Relaxed structures: Ti3Cr2Si3

One point defect at a time was put into Ti3Cr2Si3: Si vacancy; H interstitial. The perfect cell has 32 atoms. Its lattice was held, and the atoms relaxed.

Ti3Cr2Si3 (P63/mcm), relaxed in r2SCAN+rVV10:
{"group": "P6_3/mcm", "cell": {"a": 7.196, "c": 4.794}, "sites": [["Cr", "4d", "1/3", "2/3", 0], ["Si", "6g", 0, 0.4039, 0.75], ["Ti", "6g", 0, 0.2407, 0.25]]}

A neutral Si vacancy in Ti3Cr2Si3 (P63/mcm), 32-atom cell, relaxed in r2SCAN:
{"group": "Amm2", "cell": {"a": 9.607, "b": 12.487, "c": 7.209}, "sites": [["Cr", "8f", 0.1243, 0.1716, 0.4991], ["Cr", "8f", 0.3758, 0.1679, 0.5018], ["Si", "2b", 0.5, 0, 0.4089], ["Si", "4c", 0.2564, 0, 0.5944], ["Si", "4d", 0, 0.195, 0.8003], ["Si", "4e", 0.5, 0.2021, 0.8003], ["Si", "8f", 0.2513, 0.2017, 0.2045], ["Ti", "2a", 0, 0, 0.6728], ["Ti", "2b", 0.5, 0, 0.7651], ["Ti", "4c", 0.2499, 0, 0.2469], ["Ti", "4d", 0, 0.1198, 0.1341], ["Ti", "4e", 0.5, 0.1198, 0.1238], ["Ti", "8f", 0.2483, 0.1189, 0.882]]}

A neutral Si vacancy in Ti3Cr2Si3 (P63/mcm), 32-atom cell, relaxed in PBEsol:
{"group": "Amm2", "cell": {"a": 9.567, "b": 12.426, "c": 7.174}, "sites": [["Cr", "8f", 0.1238, 0.1713, 0.4992], ["Cr", "8f", 0.3758, 0.1679, 0.5015], ["Si", "2b", 0.5, 0, 0.4084], ["Si", "4c", 0.2562, 0, 0.5939], ["Si", "4d", 0, 0.1951, 0.801], ["Si", "4e", 0.5, 0.2019, 0.8002], ["Si", "8f", 0.2511, 0.2019, 0.2045], ["Ti", "2a", 0, 0, 0.6733], ["Ti", "2b", 0.5, 0, 0.765], ["Ti", "4c", 0.2502, 0, 0.2456], ["Ti", "4d", 0, 0.1192, 0.1353], ["Ti", "4e", 0.5, 0.1198, 0.1233], ["Ti", "8f", 0.2483, 0.1182, 0.8824]]}

A neutral Si vacancy in Ti3Cr2Si3 (P63/mcm), 32-atom cell, relaxed in r2SCAN+rVV10:
{"group": "Amm2", "cell": {"a": 9.587, "b": 12.464, "c": 7.196}, "sites": [["Cr", "8f", 0.1242, 0.1679, 0.4982], ["Cr", "8f", 0.3757, 0.1714, 0.5009], ["Si", "2a", 0, 0, 0.5909], ["Si", "4c", 0.2435, 0, 0.4055], ["Si", "4d", 0, 0.2022, 0.2], ["Si", "4e", 0.5, 0.195, 0.1997], ["Si", "8f", 0.2487, 0.2017, 0.7955], ["Ti", "2a", 0, 0, 0.2344], ["Ti", "2b", 0.5, 0, 0.3268], ["Ti", "4c", 0.2505, 0, 0.7529], ["Ti", "4d", 0, 0.1195, 0.8767], ["Ti", "4e", 0.5, 0.1196, 0.866], ["Ti", "8f", 0.2517, 0.1188, 0.1179]]}

A neutral H interstitial in Ti3Cr2Si3 (P63/mcm), 32-atom cell, relaxed in r2SCAN:
{"group": "P-31m", "cell": {"a": 7.209, "c": 9.607}, "sites": [["Cr", "2c", "1/3", "2/3", 0], ["Cr", "2d", "1/3", "2/3", 0.5], ["Cr", "4h", "1/3", "2/3", 0.2499], ["H", "1b", 0, 0, 0.5], ["Si", "6k", 0, 0.4035, 0.8751], ["Si", "6k", 0, 0.4038, 0.3752], ["Ti", "6k", 0, 0.2414, 0.1247], ["Ti", "6k", 0, 0.2423, 0.6259]]}

A neutral H interstitial in Ti3Cr2Si3 (P63/mcm), 32-atom cell, relaxed in PBEsol:
{"group": "P-31m", "cell": {"a": 7.174, "c": 9.567}, "sites": [["Cr", "2c", "1/3", "2/3", 0], ["Cr", "2d", "1/3", "2/3", 0.5], ["Cr", "4h", "1/3", "2/3", 0.2499], ["H", "1b", 0, 0, 0.5], ["Si", "6k", 0, 0.4036, 0.875], ["Si", "6k", 0, 0.4037, 0.3752], ["Ti", "6k", 0, 0.2408, 0.1246], ["Ti", "6k", 0, 0.242, 0.626]]}

A neutral H interstitial in Ti3Cr2Si3 (P63/mcm), 32-atom cell, relaxed in r2SCAN+rVV10:
{"group": "P-31m", "cell": {"a": 7.196, "c": 9.587}, "sites": [["Cr", "2c", "1/3", "2/3", 0], ["Cr", "2d", "1/3", "2/3", 0.5], ["Cr", "4h", "1/3", "2/3", 0.25], ["H", "1b", 0, 0, 0.5], ["Si", "6k", 0, 0.4037, 0.8751], ["Si", "6k", 0, 0.4039, 0.3752], ["Ti", "6k", 0, 0.241, 0.1247], ["Ti", "6k", 0, 0.2421, 0.626]]}
